Relaxed structures from a DFT study of O3 adsorbed on diamond(100)-(2×1), with one H on each dimer atom

They can include metastable forms and reference structures, such as a clean host or a free molecule. Learned potentials proposed many of the starting structures, and made any amorphous part.

A slab (C128H32O3), relaxed in r2SCAN+rVV10 with the first 64 atoms held:
163
Lattice="10.0616 0 0 0 10.0616 0 0 0 25" pbc="T T F"
H 0 0.053 5.001
H 2.515 0.054 5
H 5.031 0.055 5
H 7.546 0.054 5
H 0 2.539 5.028
H 2.516 2.54 5.028
H 5.031 2.541 5.029
H 7.546 2.54 5.028
H 0 5.085 5
H 2.516 5.085 5
H 5.031 5.085 5.001
H 7.546 5.085 5
H 0 7.57 5.028
H 2.517 7.57 5.029
H 5.031 7.57 5.028
H 7.545 7.57 5.029
C 0 0.473 6.012
C 2.515 0.473 6.011
C 5.031 0.474 6.012
C 7.546 0.473 6.011
C 0 2.096 6.029
C 2.515 2.097 6.029
C 5.031 2.097 6.03
C 7.546 2.097 6.029
C 0 5.504 6.012
C 2.515 5.504 6.012
C 5.031 5.504 6.012
C 7.546 5.504 6.012
C 0 7.127 6.03
C 2.516 7.127 6.03
C 5.031 7.127 6.029
C 7.546 7.127 6.03
C 1.258 0.11 6.818
C 3.773 0.11 6.818
C 6.288 0.11 6.818
C 8.804 0.11 6.818
C 1.258 2.446 6.843
C 3.773 2.446 6.844
C 6.289 2.446 6.844
C 8.804 2.446 6.843
C 1.258 5.141 6.818
C 3.773 5.141 6.819
C 6.288 5.141 6.819
C 8.804 5.141 6.818
C 1.258 7.477 6.843
C 3.774 7.477 6.843
C 6.288 7.477 6.843
C 8.804 7.477 6.843
C 1.258 3.808 7.638
C 3.773 3.808 7.638
C 6.289 3.808 7.638
C 8.804 3.808 7.638
C 1.258 8.839 7.638
C 3.773 8.839 7.638
C 6.288 8.839 7.638
C 8.804 8.839 7.638
C 1.258 1.258 7.823
C 3.773 1.258 7.823
C 6.288 1.258 7.823
C 8.804 1.258 7.823
C 1.258 6.289 7.823
C 3.773 6.289 7.824
C 6.288 6.289 7.824
C 8.804 6.289 7.823
C 0 3.808 8.563
C 2.515 3.808 8.563
C 5.031 3.808 8.563
C 7.546 3.807 8.563
C 0 8.839 8.563
C 2.515 8.839 8.564
C 5.031 8.839 8.563
C 7.546 8.839 8.563
C 0 1.26 8.674
C 2.515 1.26 8.675
C 5.03 1.26 8.675
C 7.546 1.26 8.674
C 0 6.289 8.674
C 2.515 6.29 8.675
C 5.031 6.289 8.675
C 7.546 6.288 8.674
C 0 2.555 9.456
C 2.515 2.555 9.457
C 5.031 2.555 9.456
C 7.546 2.555 9.456
C 0.001 7.587 9.455
C 2.515 7.587 9.456
C 5.03 7.588 9.456
C 7.546 7.588 9.455
C 0 0.009 9.568
C 2.515 0.009 9.569
C 5.03 0.009 9.568
C 7.546 0.009 9.568
C 0 5.038 9.568
C 2.515 5.038 9.569
C 5.031 5.038 9.569
C 7.546 5.038 9.569
C 1.258 2.557 10.308
C 3.773 2.557 10.308
C 6.288 2.557 10.307
C 8.804 2.557 10.307
C 1.258 7.587 10.307
C 3.773 7.587 10.307
C 6.289 7.585 10.304
C 8.804 7.585 10.304
C 1.258 0.009 10.494
C 3.773 0.009 10.494
C 6.288 0.009 10.492
C 8.804 0.009 10.492
C 1.258 5.039 10.494
C 3.773 5.039 10.495
C 6.289 5.038 10.494
C 8.804 5.038 10.494
C 1.257 1.371 11.289
C 3.773 1.371 11.289
C 6.289 1.371 11.288
C 8.803 1.371 11.288
C 1.257 3.705 11.313
C 3.773 3.705 11.313
C 6.289 3.705 11.313
C 8.804 3.705 11.312
C 1.257 6.402 11.288
C 3.773 6.402 11.288
C 6.289 6.401 11.288
C 8.804 6.401 11.287
C 1.257 8.738 11.312
C 3.774 8.739 11.312
C 6.289 8.74 11.309
C 8.804 8.74 11.308
C -0.001 1.719 12.103
C 2.515 1.72 12.103
C 5.032 1.719 12.104
C 7.546 1.718 12.105
C 0 3.342 12.12
C 2.515 3.343 12.119
C 5.031 3.342 12.12
C 7.546 3.341 12.12
C -0.001 6.754 12.101
C 2.515 6.753 12.102
C 5.032 6.754 12.101
C 7.546 6.755 12.101
C 2.515 8.375 12.118
C 5.033 8.376 12.116
C 7.546 8.377 12.108
C 10.06 8.376 12.116
H 2.515 1.28 13.104
H 5.037 1.278 13.104
H 7.546 1.274 13.103
H 10.056 1.278 13.104
H -0.001 3.761 13.13
H 2.515 3.762 13.13
H 5.032 3.761 13.13
H 7.546 3.76 13.13
H 2.515 6.313 13.104
H 5.033 6.316 13.104
H 7.546 6.32 13.105
H 10.06 6.316 13.104
H 2.515 8.794 13.128
H 5.046 8.797 13.126
H 7.548 8.819 13.11
H 10.047 8.797 13.126
O 6.412 9.596 15.017
O 8.589 9.551 15.032
O 7.489 9.178 15.571

A slab (C128H32O3), relaxed in r2SCAN+rVV10 with the first 64 atoms held:
163
Lattice="10.0616 0 0 0 10.0616 0 0 0 25" pbc="T T F"
H 0 0.053 5.001
H 2.515 0.054 5
H 5.031 0.055 5
H 7.546 0.054 5
H 0 2.539 5.028
H 2.516 2.54 5.028
H 5.031 2.541 5.029
H 7.546 2.54 5.028
H 0 5.085 5
H 2.516 5.085 5
H 5.031 5.085 5.001
H 7.546 5.085 5
H 0 7.57 5.028
H 2.517 7.57 5.029
H 5.031 7.57 5.028
H 7.545 7.57 5.029
C 0 0.473 6.012
C 2.515 0.473 6.011
C 5.031 0.474 6.012
C 7.546 0.473 6.011
C 0 2.096 6.029
C 2.515 2.097 6.029
C 5.031 2.097 6.03
C 7.546 2.097 6.029
C 0 5.504 6.012
C 2.515 5.504 6.012
C 5.031 5.504 6.012
C 7.546 5.504 6.012
C 0 7.127 6.03
C 2.516 7.127 6.03
C 5.031 7.127 6.029
C 7.546 7.127 6.03
C 1.258 0.11 6.818
C 3.773 0.11 6.818
C 6.288 0.11 6.818
C 8.804 0.11 6.818
C 1.258 2.446 6.843
C 3.773 2.446 6.844
C 6.289 2.446 6.844
C 8.804 2.446 6.843
C 1.258 5.141 6.818
C 3.773 5.141 6.819
C 6.288 5.141 6.819
C 8.804 5.141 6.818
C 1.258 7.477 6.843
C 3.774 7.477 6.843
C 6.288 7.477 6.843
C 8.804 7.477 6.843
C 1.258 3.808 7.638
C 3.773 3.808 7.638
C 6.289 3.808 7.638
C 8.804 3.808 7.638
C 1.258 8.839 7.638
C 3.773 8.839 7.638
C 6.288 8.839 7.638
C 8.804 8.839 7.638
C 1.258 1.258 7.823
C 3.773 1.258 7.823
C 6.288 1.258 7.823
C 8.804 1.258 7.823
C 1.258 6.289 7.823
C 3.773 6.289 7.824
C 6.288 6.289 7.824
C 8.804 6.289 7.823
C 0 3.808 8.563
C 2.515 3.808 8.564
C 5.031 3.808 8.563
C 7.546 3.808 8.563
C 0 8.839 8.563
C 2.515 8.839 8.563
C 5.03 8.839 8.563
C 7.546 8.839 8.563
C 0 1.259 8.674
C 2.515 1.26 8.675
C 5.031 1.259 8.674
C 7.546 1.258 8.674
C 0 6.291 8.675
C 2.515 6.292 8.675
C 5.031 6.291 8.675
C 7.546 6.291 8.675
C 0.001 2.556 9.455
C 2.515 2.556 9.456
C 5.03 2.556 9.456
C 7.546 2.557 9.455
C 0 7.586 9.456
C 2.515 7.586 9.456
C 5.031 7.586 9.456
C 7.546 7.586 9.456
C 0 0.008 9.569
C 2.515 0.008 9.569
C 5.031 0.008 9.569
C 7.546 0.008 9.569
C 0.001 5.039 9.568
C 2.515 5.039 9.569
C 5.03 5.039 9.569
C 7.546 5.039 9.568
C 1.257 2.557 10.307
C 3.773 2.557 10.307
C 6.288 2.554 10.304
C 8.804 2.554 10.304
C 1.258 7.589 10.308
C 3.773 7.589 10.308
C 6.288 7.588 10.308
C 8.804 7.588 10.307
C 1.258 0.009 10.494
C 3.773 0.009 10.494
C 6.288 0.008 10.494
C 8.804 0.008 10.494
C 1.258 5.039 10.494
C 3.773 5.039 10.495
C 6.289 5.039 10.494
C 8.804 5.039 10.493
C 1.257 1.371 11.289
C 3.774 1.371 11.289
C 6.289 1.371 11.288
C 8.803 1.371 11.288
C 1.257 3.707 11.312
C 3.773 3.707 11.313
C 6.288 3.707 11.309
C 8.804 3.707 11.309
C 1.258 6.402 11.289
C 3.773 6.402 11.289
C 6.288 6.402 11.288
C 8.804 6.402 11.288
C 1.258 8.737 11.312
C 3.773 8.737 11.312
C 6.289 8.737 11.312
C 8.804 8.737 11.312
C 2.515 1.722 12.102
C 5.032 1.722 12.102
C 7.546 1.723 12.101
C 10.06 1.722 12.102
C 2.515 3.344 12.119
C 5.032 3.343 12.117
C 7.546 3.341 12.108
C 10.06 3.343 12.117
C 0 6.752 12.102
C 2.515 6.752 12.102
C 5.031 6.751 12.102
C 7.546 6.751 12.102
C 0 8.374 12.119
C 2.515 8.375 12.119
C 5.031 8.374 12.119
C 7.546 8.374 12.119
H 2.515 1.283 13.104
H 5.036 1.289 13.107
H 7.546 1.302 13.109
H 10.056 1.289 13.107
H 2.515 3.762 13.129
H 5.043 3.761 13.129
H 7.546 3.76 13.119
H 10.05 3.76 13.128
H -0.001 6.31 13.104
H 2.515 6.311 13.104
H 5.032 6.31 13.104
H 7.546 6.309 13.104
H -0.001 8.794 13.129
H 2.515 8.794 13.13
H 5.032 8.794 13.13
H 7.546 8.795 13.129
O 6.46 3.031 15.158
O 8.638 3.017 15.153
O 7.553 3.506 15.624

A slab (C128H32O3), relaxed in r2SCAN+rVV10 with the first 64 atoms held:
163
Lattice="10.0616 0 0 0 10.0616 0 0 0 25" pbc="T T F"
H 0 0.053 5.001
H 2.515 0.054 5
H 5.031 0.055 5
H 7.546 0.054 5
H 0 2.539 5.028
H 2.516 2.54 5.028
H 5.031 2.541 5.029
H 7.546 2.54 5.028
H 0 5.085 5
H 2.516 5.085 5
H 5.031 5.085 5.001
H 7.546 5.085 5
H 0 7.57 5.028
H 2.517 7.57 5.029
H 5.031 7.57 5.028
H 7.545 7.57 5.029
C 0 0.473 6.012
C 2.515 0.473 6.011
C 5.031 0.474 6.012
C 7.546 0.473 6.011
C 0 2.096 6.029
C 2.515 2.097 6.029
C 5.031 2.097 6.03
C 7.546 2.097 6.029
C 0 5.504 6.012
C 2.515 5.504 6.012
C 5.031 5.504 6.012
C 7.546 5.504 6.012
C 0 7.127 6.03
C 2.516 7.127 6.03
C 5.031 7.127 6.029
C 7.546 7.127 6.03
C 1.258 0.11 6.818
C 3.773 0.11 6.818
C 6.288 0.11 6.818
C 8.804 0.11 6.818
C 1.258 2.446 6.843
C 3.773 2.446 6.844
C 6.289 2.446 6.844
C 8.804 2.446 6.843
C 1.258 5.141 6.818
C 3.773 5.141 6.819
C 6.288 5.141 6.819
C 8.804 5.141 6.818
C 1.258 7.477 6.843
C 3.774 7.477 6.843
C 6.288 7.477 6.843
C 8.804 7.477 6.843
C 1.258 3.808 7.638
C 3.773 3.808 7.638
C 6.289 3.808 7.638
C 8.804 3.808 7.638
C 1.258 8.839 7.638
C 3.773 8.839 7.638
C 6.288 8.839 7.638
C 8.804 8.839 7.638
C 1.258 1.258 7.823
C 3.773 1.258 7.823
C 6.288 1.258 7.823
C 8.804 1.258 7.823
C 1.258 6.289 7.823
C 3.773 6.289 7.824
C 6.288 6.289 7.824
C 8.804 6.289 7.823
C 0 3.808 8.563
C 2.515 3.808 8.563
C 5.031 3.808 8.563
C 7.546 3.808 8.563
C 0 8.839 8.563
C 2.515 8.839 8.563
C 5.031 8.839 8.563
C 7.546 8.839 8.563
C 0 1.261 8.674
C 2.515 1.261 8.675
C 5.031 1.261 8.675
C 7.546 1.26 8.675
C 0.001 6.289 8.674
C 2.515 6.289 8.675
C 5.03 6.29 8.675
C 7.546 6.29 8.675
C 0 2.555 9.456
C 2.515 2.555 9.456
C 5.031 2.555 9.456
C 7.546 2.555 9.456
C -0.001 7.588 9.456
C 2.516 7.588 9.456
C 5.031 7.587 9.456
C 7.546 7.587 9.456
C 0 0.009 9.568
C 2.516 0.009 9.568
C 5.031 0.009 9.568
C 7.546 0.009 9.568
C 0 5.038 9.569
C 2.515 5.038 9.569
C 5.031 5.038 9.569
C 7.546 5.038 9.569
C 1.258 2.557 10.308
C 3.773 2.558 10.307
C 6.288 2.558 10.308
C 8.804 2.557 10.307
C 1.258 7.583 10.305
C 3.773 7.586 10.305
C 6.288 7.588 10.307
C 8.804 7.586 10.305
C 1.258 0.009 10.493
C 3.773 0.009 10.493
C 6.288 0.009 10.494
C 8.804 0.009 10.493
C 1.258 5.038 10.494
C 3.773 5.038 10.494
C 6.288 5.039 10.494
C 8.804 5.038 10.494
C 1.258 1.371 11.289
C 3.773 1.371 11.288
C 6.288 1.371 11.289
C 8.804 1.371 11.288
C 1.258 3.705 11.313
C 3.773 3.705 11.313
C 6.288 3.706 11.313
C 8.804 3.705 11.313
C 1.258 6.4 11.288
C 3.773 6.401 11.288
C 6.288 6.402 11.288
C 8.804 6.401 11.288
C 1.258 8.742 11.313
C 3.773 8.739 11.31
C 6.288 8.738 11.312
C 8.804 8.739 11.31
C -0.001 1.719 12.103
C 2.516 1.72 12.103
C 5.03 1.72 12.103
C 7.546 1.72 12.103
C 0 3.342 12.12
C 2.516 3.342 12.12
C 5.031 3.343 12.12
C 7.546 3.343 12.12
C 0 6.753 12.101
C 2.515 6.753 12.101
C 5.03 6.753 12.102
C 7.547 6.753 12.102
C -0.001 8.375 12.11
C 2.516 8.375 12.111
C 5.03 8.375 12.118
C 7.547 8.375 12.118
H 2.521 1.279 13.103
H 5.028 1.279 13.104
H 7.549 1.279 13.104
H 10.057 1.278 13.104
H 0 3.761 13.13
H 2.515 3.761 13.13
H 5.03 3.762 13.13
H 7.547 3.762 13.13
H 0.001 6.322 13.106
H 2.514 6.322 13.107
H 5.029 6.314 13.104
H 7.548 6.314 13.104
H 0 8.792 13.126
H 2.519 8.791 13.126
H 5.024 8.795 13.128
H 7.552 8.795 13.128
O 2.455 9.429 15.149
O 0.277 9.331 15.151
O 1.336 10.048 15.208

A slab (C128H32O3), relaxed in r2SCAN+rVV10 with the first 64 atoms held:
163
Lattice="10.0616 0 0 0 10.0616 0 0 0 25" pbc="T T F"
H 0 0.053 5.001
H 2.515 0.054 5
H 5.031 0.055 5
H 7.546 0.054 5
H 0 2.539 5.028
H 2.516 2.54 5.028
H 5.031 2.541 5.029
H 7.546 2.54 5.028
H 0 5.085 5
H 2.516 5.085 5
H 5.031 5.085 5.001
H 7.546 5.085 5
H 0 7.57 5.028
H 2.517 7.57 5.029
H 5.031 7.57 5.028
H 7.545 7.57 5.029
C 0 0.473 6.012
C 2.515 0.473 6.011
C 5.031 0.474 6.012
C 7.546 0.473 6.011
C 0 2.096 6.029
C 2.515 2.097 6.029
C 5.031 2.097 6.03
C 7.546 2.097 6.029
C 0 5.504 6.012
C 2.515 5.504 6.012
C 5.031 5.504 6.012
C 7.546 5.504 6.012
C 0 7.127 6.03
C 2.516 7.127 6.03
C 5.031 7.127 6.029
C 7.546 7.127 6.03
C 1.258 0.11 6.818
C 3.773 0.11 6.818
C 6.288 0.11 6.818
C 8.804 0.11 6.818
C 1.258 2.446 6.843
C 3.773 2.446 6.844
C 6.289 2.446 6.844
C 8.804 2.446 6.843
C 1.258 5.141 6.818
C 3.773 5.141 6.819
C 6.288 5.141 6.819
C 8.804 5.141 6.818
C 1.258 7.477 6.843
C 3.774 7.477 6.843
C 6.288 7.477 6.843
C 8.804 7.477 6.843
C 1.258 3.808 7.638
C 3.773 3.808 7.638
C 6.289 3.808 7.638
C 8.804 3.808 7.638
C 1.258 8.839 7.638
C 3.773 8.839 7.638
C 6.288 8.839 7.638
C 8.804 8.839 7.638
C 1.258 1.258 7.823
C 3.773 1.258 7.823
C 6.288 1.258 7.823
C 8.804 1.258 7.823
C 1.258 6.289 7.823
C 3.773 6.289 7.824
C 6.288 6.289 7.824
C 8.804 6.289 7.823
C 0 3.808 8.563
C 2.515 3.808 8.564
C 5.031 3.808 8.563
C 7.546 3.808 8.563
C 0 8.841 8.563
C 2.515 8.84 8.563
C 5.031 8.841 8.563
C 7.546 8.841 8.563
C 0 1.261 8.674
C 2.515 1.261 8.675
C 5.03 1.261 8.675
C 7.546 1.261 8.674
C 0 6.292 8.675
C 2.515 6.292 8.675
C 5.03 6.292 8.675
C 7.546 6.292 8.675
C 0 2.556 9.456
C 2.515 2.556 9.456
C 5.031 2.556 9.456
C 7.546 2.556 9.456
C 0.001 7.586 9.456
C 2.515 7.586 9.456
C 5.03 7.586 9.456
C 7.546 7.585 9.456
C 0 0.009 9.569
C 2.515 0.009 9.569
C 5.031 0.009 9.569
C 7.546 0.009 9.569
C 0.001 5.039 9.568
C 2.515 5.039 9.568
C 5.03 5.039 9.568
C 7.546 5.039 9.568
C 1.258 2.558 10.308
C 3.773 2.558 10.308
C 6.289 2.558 10.307
C 8.804 2.558 10.307
C 1.257 7.59 10.307
C 3.773 7.589 10.307
C 6.288 7.592 10.305
C 8.804 7.592 10.305
C 1.258 0.009 10.494
C 3.773 0.009 10.495
C 6.289 0.01 10.494
C 8.804 0.01 10.494
C 1.258 5.04 10.494
C 3.773 5.04 10.494
C 6.289 5.04 10.493
C 8.804 5.04 10.493
C 1.258 1.372 11.289
C 3.773 1.372 11.289
C 6.289 1.372 11.289
C 8.804 1.372 11.289
C 1.258 3.707 11.312
C 3.773 3.707 11.312
C 6.289 3.707 11.312
C 8.804 3.707 11.312
C 1.258 6.401 11.288
C 3.773 6.401 11.288
C 6.288 6.401 11.286
C 8.805 6.4 11.286
C 1.257 8.738 11.313
C 3.774 8.738 11.313
C 6.289 8.737 11.311
C 8.804 8.737 11.311
C 0 1.723 12.103
C 2.515 1.722 12.102
C 5.031 1.722 12.103
C 7.546 1.723 12.103
C 0 3.346 12.119
C 2.515 3.345 12.119
C 5.031 3.346 12.119
C 7.546 3.347 12.12
C 2.515 6.752 12.102
C 5.032 6.752 12.1
C 7.546 6.75 12.094
C 10.061 6.752 12.099
C -0.001 8.373 12.119
C 2.515 8.374 12.119
C 5.032 8.373 12.119
C 7.546 8.372 12.117
H 0 1.282 13.104
H 2.515 1.282 13.104
H 5.031 1.282 13.104
H 7.546 1.283 13.105
H 2.515 3.764 13.129
H 5.033 3.767 13.129
H 7.547 3.77 13.129
H 10.059 3.767 13.129
H 2.515 6.312 13.103
H 5.041 6.313 13.102
H 7.546 6.293 13.089
H 10.051 6.313 13.101
H 2.515 8.792 13.13
H 5.035 8.786 13.132
H 7.546 8.79 13.128
H 10.058 8.785 13.132
O 6.502 6.723 15.14
O 8.677 6.659 15.134
O 7.609 7.309 15.397
